Relaxed point defects in Bi2TeO6 (Cmce)

Each is one defect in a periodic cell, named by the atoms that it adds and removes. Nearby atoms may have rearranged, and its site needn't be the most stable one. Unless it was free, the lattice is the bulk crystal's, which may come from another functional.

Ti in place of one Te atom (Bi16O48Te7Ti, charge -1, atomic moments summing to 0.9 μB), loosely relaxed in r2SCAN:
72
Lattice="2.6933 -8.3323 5.3858 2.6933 -8.3323 -5.3858 8.0799 8.3323 0" pbc="T T T"
Bi 5.377 -5.469 -5.308
O 9.217 -0.415 -4.231
O 4.059 -4.163 -4.044
O 6.733 -4.184 -4.036
O 3.87 -8.744 -3.787
O 5.321 -6.501 -3.068
O 8.027 1.828 -3.087
Bi 2.703 -5.485 -2.871
Bi 8.096 -5.455 -2.765
Te 5.379 -8.353 -2.706
Te 8.107 -0.017 -2.726
Bi 5.374 -2.875 -2.596
Bi 10.746 -2.865 -2.629
O 5.519 -10.181 -2.284
O 8.139 -1.843 -2.285
O 6.971 -7.925 -1.598
O 4.313 0.396 -1.604
O 9.682 0.41 -1.594
O 4.04 -12.468 -1.353
O 9.428 -4.151 -1.353
O 9.412 4.141 -1.365
O 6.722 -12.498 -1.332
O 6.732 -4.155 -1.348
O 4.024 -4.139 -1.346
O 4.298 -7.944 -1.079
O 9.649 -7.93 -1.09
O 6.994 0.411 -1.108
O 8.243 6.472 -0.464
O 8.141 -10.167 -0.382
O 5.498 -1.831 -0.386
O 10.845 -1.828 -0.395
Bi 5.371 -11.187 -0.076
Bi 8.076 -2.887 -0.066
Bi 2.592 -2.847 -0.107
Te 2.7 -8.329 0.001
Te 8.066 -8.333 0.003
Ti 0.005 0.001 0.002
Te 5.417 -0.001 -0.004
Bi 10.822 -5.453 0.098
Bi 5.368 -5.436 0.069
Bi 8.071 2.86 0.078
O 2.637 -6.495 0.389
O 7.991 -6.502 0.387
O 5.347 1.834 0.38
O 5.334 -14.808 0.47
O 6.493 -8.75 1.11
O 3.834 -0.4 1.09
O 9.186 -0.383 1.082
O 6.723 -4.171 1.346
O 9.422 -4.193 1.34
O 9.408 4.147 1.345
O 6.725 4.166 1.336
O 4.044 -12.479 1.353
O 4.025 -4.177 1.357
O 3.805 -8.731 1.59
O 9.179 -8.735 1.598
O 6.514 -0.408 1.599
O 5.362 -6.484 2.279
O 7.968 1.85 2.292
Bi 2.694 -5.455 2.621
Bi 8.071 -5.453 2.595
Te 5.378 -8.309 2.725
Te 8.103 0.021 2.71
Bi 5.345 -2.876 2.759
Bi 10.747 -2.821 2.873
O 5.454 -10.156 3.086
O 8.167 -1.829 3.073
O 9.616 0.399 3.796
O 6.713 -4.153 4.035
O 9.397 -4.155 4.049
O 4.276 -7.897 4.227
Bi 8.039 -2.877 5.313

Ti in place of one Te atom (Bi16O48Te7Ti, charge +1, atomic moments summing to 0.9 μB), loosely relaxed in r2SCAN:
72
Lattice="2.6933 -8.3323 5.3858 2.6933 -8.3323 -5.3858 8.0799 8.3323 0" pbc="T T T"
Bi 5.542 -5.399 -5.258
Ti 10.572 -0.257 -5.295
O 9.072 -0.133 -4.201
O 4.097 -4.209 -4.052
O 6.812 -4.143 -3.984
O 3.716 -8.604 -3.767
O 5.323 -6.478 -3.098
Te 5.281 -8.324 -2.698
Bi 8.178 -5.465 -2.738
Bi 2.806 -5.414 -2.659
Te 7.957 0.051 -2.653
Bi 10.884 -2.877 -2.61
Bi 5.51 -2.843 -2.611
O 5.308 -10.161 -2.292
O 7.998 -1.793 -2.314
O 6.903 -7.935 -1.61
O 4.196 0.402 -1.591
O 9.534 0.453 -1.546
O 1.439 -4.191 -1.352
O 4.084 -4.172 -1.361
O 6.77 4.147 -1.364
O 4.079 -12.517 -1.332
O 6.78 -4.128 -1.315
O 9.472 -4.146 -1.32
O 9.606 -7.884 -1.106
O 4.19 -7.839 -1.112
O 6.864 0.423 -1.037
O 8.087 -10.15 -0.373
O 5.349 -1.846 -0.365
O 10.768 -1.803 -0.389
O 7.897 6.345 -0.299
Bi 5.454 -11.244 -0.082
Bi 5.539 5.464 -0.066
Te 8.043 -8.311 -0.041
Bi 2.807 -2.885 -0.029
Bi 8.15 -2.843 -0.046
Te 5.302 -0.014 0.039
Te 10.707 0.025 -0.009
Bi 5.524 -5.44 0.086
Bi 10.754 -5.427 0.076
Bi 8.186 2.849 0.108
O 2.53 -6.471 0.379
O 7.949 -6.474 0.357
O 5.152 1.829 0.411
O 6.412 -8.689 1.011
O 3.716 -0.447 1.112
O 9.138 -0.389 1.112
O 4.11 -12.579 1.343
O 1.408 -4.157 1.349
O 4.105 -4.156 1.329
O 9.473 -4.159 1.346
O 6.8 -4.154 1.38
O 6.786 4.135 1.357
O 3.743 -8.678 1.583
O 9.054 -8.677 1.622
O 6.424 -0.37 1.615
O 7.953 1.847 2.309
O 5.23 -6.492 2.353
O 10.503 -6.44 2.388
Te 5.398 -8.335 2.585
Bi 2.807 -5.47 2.604
Bi 8.186 -5.481 2.647
Te 8.074 0.016 2.721
Bi 5.488 -2.864 2.799
Bi 10.858 -2.916 2.795
O 5.366 -10.143 3.042
O 8.04 -1.831 3.077
O 9.576 0.364 3.856
O 4.102 -4.175 4.047
O 6.791 -4.153 4.093
O 4.219 -8.2 4.309
O 3.737 -6.929 4.745

Mg in place of one Bi atom (Bi15MgO48Te8, charge -1), loosely relaxed in r2SCAN:
72
Lattice="2.6933 -8.3323 5.3858 2.6933 -8.3323 -5.3858 8.0799 8.3323 0" pbc="T T T"
Te 2.692 -8.292 -5.332
Bi 5.353 -5.453 -5.265
O 9.146 -0.351 -4.291
O 6.755 -4.193 -4.019
O 3.796 -8.768 -3.759
O 7.889 1.836 -3.051
O 5.337 -6.507 -3.046
Mg 2.712 -5.033 -2.896
Bi 8.123 -5.479 -2.782
Te 5.385 -8.337 -2.688
Te 8.073 0.011 -2.682
Bi 5.374 -2.927 -2.64
Bi 10.766 -2.9 -2.633
O 5.476 -10.174 -2.336
O 8.193 -1.823 -2.312
O 6.986 -7.954 -1.594
O 4.291 0.331 -1.615
O 9.669 0.485 -1.615
O 4.051 -12.493 -1.38
O 1.373 -4.224 -1.417
O 4.015 -4.232 -1.414
O 6.74 -4.176 -1.349
O 9.435 -4.163 -1.342
O 6.745 4.171 -1.344
O 4.311 -7.986 -1.057
O 9.671 -7.939 -1.069
O 6.988 0.342 -1.057
O 8.145 -10.176 -0.375
O 10.774 -1.811 -0.392
O 8.108 6.541 -0.359
O 5.455 -1.861 -0.331
Bi 5.397 -11.203 -0.091
Bi 2.7 -2.953 -0.131
Bi 8.078 -2.894 -0.083
Te 8.076 -8.348 0.013
Bi 5.373 -5.472 0.019
Te 5.379 -0.022 0.015
Te 10.758 0.021 -0.016
Bi 8.13 2.864 0.008
Bi 10.843 -5.45 0.122
O 2.648 -6.482 0.371
O 7.995 -6.517 0.392
O 5.311 1.818 0.356
O 5.352 -14.812 0.554
O 6.471 -8.747 1.098
O 3.776 -0.39 1.081
O 9.165 -0.346 1.093
O 4.038 -12.452 1.308
O 6.758 -12.447 1.298
O 1.356 -4.194 1.311
O 4.05 -4.198 1.313
O 6.73 -4.199 1.339
O 6.753 4.132 1.33
O 9.425 -4.189 1.352
O 9.169 -8.763 1.615
O 3.761 -8.711 1.609
O 6.469 -0.373 1.641
O 5.323 -6.507 2.319
O 8.004 1.852 2.326
Bi 2.704 -5.464 2.599
Bi 8.082 -5.475 2.608
Te 5.367 -8.336 2.697
Bi 10.804 -2.899 2.748
Te 8.082 0.024 2.714
Bi 5.386 -2.9 2.752
O 5.388 -10.177 3.051
O 8.173 -1.809 3.078
O 9.661 0.48 3.837
O 4.031 -4.169 4.008
O 6.73 -4.147 4.046
O 4.275 -7.903 4.314
Bi 8.091 -2.89 5.3

Mg in place of one Bi atom (Bi15MgO48Te8, charge +1), loosely relaxed in r2SCAN:
72
Lattice="2.6933 -8.3323 5.3858 2.6933 -8.3323 -5.3858 8.0799 8.3323 0" pbc="T T T"
Bi 5.602 -5.384 -5.311
O 9.091 -0.434 -4.279
O 4.28 -4.06 -4.089
O 6.934 -4.094 -4.014
O 3.719 -8.825 -3.832
Mg 3.046 -5.363 -3.198
O 4.925 -6.471 -3.001
Bi 8.266 -5.457 -2.763
Bi 5.705 -2.759 -2.774
Te 5.236 -8.293 -2.674
Te 8.014 -0.014 -2.695
Bi 10.925 -2.921 -2.604
O 5.415 -10.154 -2.433
O 7.96 -1.865 -2.345
O 6.8 -7.835 -1.572
O 9.584 0.36 -1.601
O 4.178 0.484 -1.59
O 4.154 -12.515 -1.375
O 1.537 -4.379 -1.437
O 3.024 -4.344 -1.395
O 9.462 -4.17 -1.353
O 7.014 4.15 -1.36
O 6.645 -4.136 -1.324
O 9.509 -7.863 -1.098
O 6.882 0.35 -1.094
O 4.198 -8.128 -1.004
O 7.985 -10.144 -0.418
O 8.016 6.543 -0.445
O 10.613 -1.897 -0.301
O 5.19 -1.807 -0.335
Bi 5.61 -11.208 -0.095
Bi 5.731 5.461 -0.106
Te 7.958 -8.327 -0.007
Te 13.386 -8.308 0.017
Bi 8.232 -2.915 -0.037
Te 10.664 -0.053 0.034
Te 5.291 0.046 0.01
Bi 5.619 -5.551 0.121
Bi 11.024 -5.474 0.099
Bi 8.303 2.781 0.106
Bi 2.899 -2.688 0.156
O 2.509 -6.567 0.438
O 7.818 -6.506 0.437
O 5.312 1.888 0.362
O 5.201 -14.846 0.554
O 6.399 -8.779 1.147
O 9.048 -0.398 1.135
O 3.644 -0.193 1.071
O 4.192 -4.128 1.248
O 4.25 -12.52 1.309
O 9.57 -4.169 1.343
O 1.483 -4.149 1.311
O 6.877 -4.253 1.384
O 6.907 4.118 1.352
O 3.689 -8.782 1.638
O 9.083 -8.755 1.571
O 6.357 -0.374 1.619
O 5.208 -6.504 2.253
O 10.579 -6.531 2.289
O 7.886 1.851 2.317
Bi 2.885 -5.443 2.583
Te 5.292 -8.323 2.725
Bi 8.333 -5.471 2.675
Bi 11.086 -2.908 2.654
Te 7.975 0.023 2.721
Bi 5.634 -2.879 2.769
O 7.983 -1.804 3.107
O 5.3 -10.127 3.198
O 9.519 0.5 3.858
O 4.188 -4.182 3.991
O 6.917 -4.142 4.071
O 4.141 -7.795 4.276

Mg in place of one Bi atom (Bi15MgO48Te8, charge +3), loosely relaxed in r2SCAN:
72
Lattice="2.6933 -8.3323 5.3858 2.6933 -8.3323 -5.3858 8.0799 8.3323 0" pbc="T T T"
Te 2.751 -8.339 -5.335
O 9.275 -0.595 -4.236
O 6.459 -4.137 -4.083
O 9.225 -4.114 -4.052
O 3.946 -8.901 -3.829
O 5.527 -6.547 -3.202
O 3.541 -4.675 -3.065
Te 5.484 -8.351 -2.756
Mg 1.931 -5.925 -2.764
Bi 7.772 -5.425 -2.787
Te 8.117 -0.005 -2.722
Bi 10.568 -2.868 -2.629
Bi 5.461 -2.615 -2.56
O 5.611 -10.195 -2.318
O 8.11 -1.816 -2.242
O 7.09 -7.935 -1.655
O 3.928 -4.088 -1.697
O 9.762 0.563 -1.678
O 4.324 0.479 -1.59
O 9.289 -4.196 -1.357
O 9.276 3.978 -1.368
O 6.616 -4.045 -1.349
O 6.665 -12.463 -1.223
O 12.009 -4.091 -1.245
O 7.009 0.529 -1.167
O 9.802 -8.116 -1.065
O 4.411 -7.942 -1.148
O 5.633 -1.781 -0.45
O 8.095 -10.195 -0.355
O 10.917 -1.745 -0.419
O 8.274 6.486 -0.442
Bi 5.254 -10.998 -0.228
Bi 10.484 -5.629 -0.177
Bi 2.411 -2.931 -0.168
Te 8.123 -8.349 -0.046
Te 2.789 -8.243 -0.032
Bi 8.004 -2.89 -0.007
Te 5.452 0.044 -0.01
Bi 7.882 2.894 0.127
Bi 5.278 -5.52 0.168
O 8.242 -6.484 0.254
O 2.854 -6.412 0.346
O 5.319 1.878 0.364
O 5.35 -14.925 0.666
O 6.521 -8.542 1.047
O 9.239 -0.197 1.005
O 3.921 -0.52 1.067
O 6.758 -4.221 1.329
O 9.575 -4.241 1.322
O 3.982 -4.146 1.296
O 9.284 4.196 1.388
O 3.855 -8.69 1.59
O 9.216 -8.749 1.59
O 6.593 -0.343 1.577
O 5.043 -12.466 1.679
O 10.824 -6.528 2.166
O 5.36 -6.42 2.346
O 8.105 1.885 2.469
Bi 8.086 -5.467 2.599
Bi 2.528 -5.405 2.641
Te 5.417 -8.273 2.699
Te 8.188 0.015 2.67
Bi 5.263 -2.905 2.753
Bi 10.662 -2.885 2.816
O 8.385 -1.837 2.961
O 5.563 -10.078 3.093
O 9.753 0.43 3.839
O 6.676 -4.246 3.997
O 9.325 -4.121 4.036
O 4.324 -7.843 4.323
Bi 5.39 -5.561 5.314
Bi 7.9 -2.878 5.294

Mg in place of one Bi atom (Bi15MgO48Te8, charge +2, atomic moments summing to 0.9 μB), loosely relaxed in r2SCAN:
72
Lattice="2.6933 -8.3323 5.3858 2.6933 -8.3323 -5.3858 8.0799 8.3323 0" pbc="T T T"
Bi 5.603 -5.365 -5.33
O 9.098 -0.458 -4.288
O 6.903 -4.078 -4.013
O 3.749 -8.836 -3.872
Mg 3.037 -5.448 -3.278
O 4.842 -6.457 -2.921
Bi 8.217 -5.457 -2.757
Bi 5.682 -2.764 -2.768
Te 5.235 -8.268 -2.667
Te 8.022 -0.035 -2.703
O 5.544 -10.136 -2.555
Bi 10.867 -2.942 -2.58
O 7.953 -1.893 -2.372
O 2.575 -1.802 -2.112
O 2.058 -4.748 -1.615
O 9.613 0.284 -1.623
O 4.188 0.501 -1.591
O 6.774 -7.8 -1.54
O 4.146 -12.516 -1.382
O 9.426 -4.183 -1.356
O 7.079 4.171 -1.366
O 6.63 -4.143 -1.322
O 3.264 -4.241 -1.217
O 9.5 -7.848 -1.096
O 6.914 0.299 -1.085
O 4.208 -8.313 -1.004
O 8.01 6.548 -0.484
O 7.962 -10.142 -0.426
O 5.151 -1.774 -0.258
O 10.561 -1.945 -0.222
Bi 5.617 -11.205 -0.098
Bi 8.177 -2.905 -0.053
Bi 5.737 5.477 -0.121
Te 7.949 -8.328 0.005
Te 13.376 -8.31 -0.005
Te 10.653 -0.081 0.034
Te 5.309 0.087 0.009
Bi 5.597 -5.546 0.122
Bi 11.004 -5.477 0.102
Bi 8.227 2.784 0.147
Bi 2.879 -2.492 0.349
O 5.421 1.939 0.303
O 2.559 -6.593 0.41
O 5.164 -14.848 0.523
O 7.804 -6.513 0.469
O 9.03 -0.375 1.137
O 3.64 0.006 1.059
O 6.401 -8.823 1.181
O 1.446 -4.112 1.237
O 6.925 -12.397 1.291
O 4.166 -4.09 1.268
O 9.525 -4.143 1.338
O 4.189 -12.498 1.354
O 6.855 -4.265 1.391
O 6.879 4.115 1.361
O 3.681 -8.831 1.648
O 9.088 -8.774 1.564
O 6.335 -0.337 1.647
O 5.184 -6.525 2.248
O 10.594 -6.545 2.296
O 7.873 1.876 2.299
Bi 10.961 -2.827 2.541
Bi 2.885 -5.435 2.551
Te 5.286 -8.342 2.743
Bi 8.318 -5.478 2.68
Te 7.961 0.04 2.723
Bi 5.633 -2.872 2.761
O 8 -1.795 3.101
O 9.5 0.521 3.847
O 4.2 -4.192 3.993
O 6.932 -4.144 4.069
O 4.122 -7.765 4.266

Cd in place of one Bi atom (Bi15CdO48Te8, charge -1), loosely relaxed in r2SCAN:
72
Lattice="2.6933 -8.3323 5.3858 2.6933 -8.3323 -5.3858 8.0799 8.3323 0" pbc="T T T"
Te 2.692 -8.322 -5.357
Bi 5.377 -5.435 -5.287
O 9.164 -0.367 -4.289
O 6.766 -4.188 -4.022
O 3.803 -8.769 -3.78
O 5.299 -6.512 -3.067
Cd 2.706 -5.455 -2.794
Bi 8.123 -5.454 -2.772
Te 5.387 -8.34 -2.691
Te 8.073 0.029 -2.696
Bi 5.349 -2.929 -2.641
Bi 10.784 -2.885 -2.634
O 5.461 -10.166 -2.312
O 8.213 -1.791 -2.287
O 6.969 -7.929 -1.588
O 4.28 0.355 -1.601
O 9.676 0.544 -1.628
O 4.05 -12.487 -1.375
O 6.749 -4.168 -1.353
O 9.412 4.135 -1.352
O 4.051 -4.204 -1.347
O 9.434 -4.138 -1.345
O 4.291 -7.947 -1.083
O 9.66 -7.921 -1.092
O 6.978 0.385 -1.085
O 8.157 -10.161 -0.395
O 5.472 -1.84 -0.351
O 10.766 -1.788 -0.424
O 8.11 6.515 -0.365
Bi 2.691 -2.941 -0.114
Bi 8.064 -2.879 -0.078
Bi 5.388 -11.234 -0.04
Te 2.685 -8.301 -0.016
Te 8.079 -8.339 0.005
Bi 5.395 -5.459 0.045
Te 5.384 -0.009 0.009
Bi 8.11 2.871 0.041
Bi 10.815 -5.429 0.096
O 2.65 -6.477 0.386
O 8.005 -6.513 0.393
O 5.315 1.825 0.37
O 5.342 -14.839 0.491
O 6.495 -8.754 1.105
O 3.799 -0.4 1.097
O 9.176 -0.354 1.089
O 6.791 -12.446 1.283
O 1.36 -4.197 1.332
O 4.045 -4.201 1.337
O 6.723 -4.183 1.345
O 9.406 -4.181 1.349
O 12.078 -4.115 1.291
O 6.756 4.15 1.336
O 9.19 -8.766 1.595
O 3.788 -8.731 1.584
O 6.489 -0.377 1.616
O 5.323 -6.517 2.315
O 10.599 -6.485 2.301
O 8.016 1.85 2.325
Bi 2.702 -5.456 2.619
Bi 8.08 -5.459 2.611
Te 5.377 -8.346 2.693
Bi 10.805 -2.915 2.743
Te 8.081 0.023 2.703
Bi 5.363 -2.888 2.754
O 5.41 -10.181 3.057
O 8.162 -1.806 3.078
O 9.658 0.447 3.824
O 4.027 -4.166 4.014
O 9.418 -4.164 4.037
O 6.72 -4.136 4.042
O 4.266 -7.924 4.292
Bi 8.078 -2.885 5.3

Cd in place of one Bi atom (Bi15CdO48Te8, charge +1), loosely relaxed in r2SCAN:
72
Lattice="2.6933 -8.3323 5.3858 2.6933 -8.3323 -5.3858 8.0799 8.3323 0" pbc="T T T"
O 9.29 -0.499 -4.271
O 6.472 -4.149 -4.056
O 9.237 -4.14 -4.037
O 3.923 -8.85 -3.822
O 8.11 1.804 -3.157
O 5.375 -6.502 -3.08
Bi 7.8 -5.433 -2.802
Te 5.465 -8.334 -2.74
Te 8.148 -0.008 -2.725
Bi 10.551 -2.894 -2.636
Bi 5.161 -2.838 -2.523
O 5.614 -10.174 -2.387
Cd 2.449 -5.814 -2.443
O 2.837 -1.785 -2.261
O 8.26 -1.817 -2.255
O 7.045 -7.906 -1.596
O 4.399 0.382 -1.604
O 9.798 0.475 -1.648
O 6.575 -12.449 -1.366
O 9.272 -4.233 -1.354
O 3.919 -4.245 -1.345
O 6.62 -4.118 -1.346
O 11.965 -4.122 -1.287
O 9.233 4.123 -1.343
O 4.401 -8.04 -1.101
O 9.767 -7.989 -1.083
O 7.075 0.409 -1.123
O 8.176 -10.172 -0.437
O 10.874 -1.806 -0.385
O 8.239 6.517 -0.446
Bi 5.204 -11 -0.256
O 5.586 -1.825 -0.348
Bi 10.496 -11.206 -0.056
Bi 10.481 -5.608 -0.054
Bi 2.508 -2.964 -0.117
Bi 7.965 -2.889 -0.055
Bi 7.78 -13.799 0.036
Te 8.138 -8.355 -0.012
Te 2.781 -8.307 0.003
Bi 5.226 -5.468 0.047
Te 0.074 0.002 0.028
Te 5.483 0.016 -0.005
Bi 7.858 2.905 0.081
O 2.809 -6.464 0.319
O 5.458 1.851 0.349
O 8.235 -6.51 0.356
O 5.472 -14.886 0.562
O 6.579 -8.707 1.1
O 3.904 -0.363 1.078
O 9.269 -0.295 1.076
O 6.557 -12.32 1.296
O 6.721 -4.192 1.324
O 9.524 -4.225 1.347
O 5.09 -12.486 1.45
O 3.971 -4.203 1.353
O 9.295 4.16 1.366
O 9.278 -8.82 1.561
O 3.883 -8.709 1.597
O 6.599 -0.385 1.605
O 5.478 -6.475 2.332
O 8.104 1.87 2.378
Bi 7.954 -5.453 2.649
Bi 2.504 -5.417 2.645
Te 5.46 -8.3 2.712
Bi 5.247 -2.909 2.696
Te 8.17 0.029 2.691
Bi 10.597 -2.845 2.865
O 8.338 -1.805 3.061
O 9.733 0.465 3.845
O 6.586 -4.199 4.016
O 9.263 -4.107 4.055
O 4.343 -7.868 4.283

Cd in place of one Bi atom (Bi15CdO48Te8, charge +3), loosely relaxed in r2SCAN:
72
Lattice="2.6933 -8.3323 5.3858 2.6933 -8.3323 -5.3858 8.0799 8.3323 0" pbc="T T T"
Te 10.764 -0.016 -5.349
O 9.176 -0.518 -4.268
O 6.528 -4.184 -4.065
O 9.33 -4.171 -4.058
O 3.838 -8.859 -3.797
O 5.296 -6.495 -3.173
Te 5.416 -8.311 -2.765
Bi 7.929 -5.448 -2.774
Te 8.052 -0.008 -2.728
Bi 10.688 -2.903 -2.63
Bi 5.349 -2.826 -2.501
Cd 2.837 -6.088 -2.419
O 5.532 -10.147 -2.34
O 8.107 -1.819 -2.254
O 6.973 -7.849 -1.623
O 4.264 0.479 -1.582
O 9.665 0.484 -1.636
O 4.034 -4.244 -1.362
O 9.375 -4.225 -1.364
O 9.399 4.106 -1.441
O 4.016 -12.414 -1.256
O 6.718 -4.101 -1.337
O 6.73 -12.439 -1.243
O 4.251 -7.855 -1.192
O 9.716 -8.064 -1.088
O 6.962 0.485 -1.111
O 7.954 -10.15 -0.383
O 5.501 -1.81 -0.436
O 10.89 -1.772 -0.426
O 8.124 6.482 -0.41
Bi 5.359 -10.894 -0.298
Bi 2.653 -2.949 -0.154
Bi 10.601 -5.642 -0.084
Te 2.701 -8.292 0.01
Te 8.072 -8.321 -0.017
Bi 8.106 -2.885 -0.05
Te 5.404 0.025 -0.016
Bi 5.381 -5.445 0.124
Bi 8.065 2.885 0.104
O 8.24 -6.463 0.286
O 2.658 -6.45 0.354
O 5.234 1.861 0.366
O 5.32 -14.916 0.601
O 6.435 -8.473 1.044
O 3.832 -0.441 1.07
O 9.189 -0.346 1.051
O 6.823 -4.19 1.34
O 9.635 -4.214 1.319
O 4.056 -4.157 1.384
O 9.395 4.163 1.356
O 6.125 -12.467 1.452
O 4.814 -12.585 1.612
O 9.13 -8.806 1.594
O 3.799 -8.691 1.594
O 6.51 -0.391 1.574
O 10.636 -6.537 2.195
O 7.997 1.842 2.342
O 5.226 -6.423 2.413
Bi 8.229 -5.467 2.597
Te 5.369 -8.274 2.712
Bi 2.702 -5.409 2.692
Te 8.11 -0.002 2.674
Bi 5.421 -2.912 2.752
Bi 10.697 -2.789 2.865
O 8.273 -1.847 3.016
O 5.508 -10.1 3.059
O 9.673 0.442 3.815
O 6.756 -4.224 4.013
O 9.407 -4.115 4.048
O 4.267 -7.927 4.331
Bi 5.528 -5.602 5.283
Bi 8.003 -2.894 5.345

Cd in place of one Bi atom (Bi15CdO48Te8, charge +2, atomic moments summing to 0.9 μB), loosely relaxed in r2SCAN:
72
Lattice="2.6933 -8.3323 5.3858 2.6933 -8.3323 -5.3858 8.0799 8.3323 0" pbc="T T T"
Te 2.756 -8.324 -5.35
O 9.275 -0.503 -4.27
O 6.442 -4.166 -4.065
O 9.221 -4.145 -4.037
O 3.914 -8.847 -3.809
O 5.379 -6.497 -3.098
O 8.117 1.796 -3.141
Te 5.463 -8.324 -2.752
Bi 7.792 -5.449 -2.797
Bi 10.53 -2.903 -2.652
Te 8.128 -0.02 -2.726
Bi 5.21 -2.828 -2.46
O 5.606 -10.178 -2.391
Cd 2.47 -5.904 -2.36
O 2.842 -1.782 -2.27
O 8.227 -1.834 -2.268
O 7.045 -7.915 -1.612
O 4.384 0.401 -1.591
O 9.785 0.429 -1.635
O 9.286 -4.241 -1.351
O 9.255 4.119 -1.375
O 6.621 -12.448 -1.31
O 3.941 -4.248 -1.35
O 6.639 -4.107 -1.341
O 12.005 -4.1 -1.281
O 4.402 -8.048 -1.105
O 9.761 -7.996 -1.085
O 7.066 0.408 -1.116
O 8.15 -10.175 -0.421
O 5.579 -1.83 -0.38
O 10.899 -1.812 -0.379
O 8.237 6.519 -0.433
Bi 5.194 -10.9 -0.334
Bi 10.474 -5.629 -0.056
Bi 2.497 -2.96 -0.13
Bi 7.884 -13.849 -0.039
Bi 10.492 -11.211 -0.038
Te 8.128 -8.355 -0.016
Te 2.773 -8.313 0.015
Bi 7.997 -2.901 -0.035
Te 5.479 0.016 -0.006
Bi 5.228 -5.467 0.076
Bi 7.858 2.904 0.076
O 2.803 -6.463 0.301
O 8.242 -6.503 0.337
O 5.43 1.853 0.351
O 5.472 -14.881 0.585
O 6.554 -8.66 1.084
O 3.9 -0.386 1.074
O 9.27 -0.312 1.082
O 6.39 -12.32 1.292
O 6.733 -4.191 1.33
O 9.525 -4.228 1.35
O 3.967 -4.196 1.374
O 9.282 4.159 1.36
O 5.065 -12.525 1.522
O 9.248 -8.809 1.575
O 3.878 -8.696 1.604
O 6.595 -0.399 1.59
O 5.452 -6.462 2.366
O 8.097 1.864 2.374
Bi 7.99 -5.461 2.64
Te 5.453 -8.296 2.718
Bi 2.501 -5.4 2.67
Bi 5.274 -2.919 2.702
Te 8.165 0.024 2.692
Bi 10.577 -2.82 2.874
O 8.325 -1.813 3.059
O 9.735 0.464 3.844
O 6.612 -4.232 4.016
O 9.269 -4.103 4.064
O 4.348 -7.869 4.307
